Relaxed crystal structures

ScGeO3 (P-31m), relaxed in HSE06:
{"group": "P-31m", "cell": {"a": 5.232, "c": 5.903}, "sites": [["Sc", "2c", "1/3", "2/3", 0], ["Ge", "2e", 0, 0, 0.2942], ["O", "6k", 0.3196, 0, 0.1892]]}

Na2BaGeO4 (P213), relaxed in HSE06:
{"group": "P2_13", "cell": {"a": 8.008}, "sites": [["Na", "4a", 0.9946, 0.9946, 0.9946], ["Na", "4a", 0.7545, 0.7545, 0.7545], ["Ba", "4a", 0.5092, 0.5092, 0.5092], ["Ge", "4a", 0.2767, 0.2767, 0.2767], ["O", "4a", 0.1523, 0.1523, 0.1523], ["O", "12b", 0.4829, 0.2836, 0.2013]]}
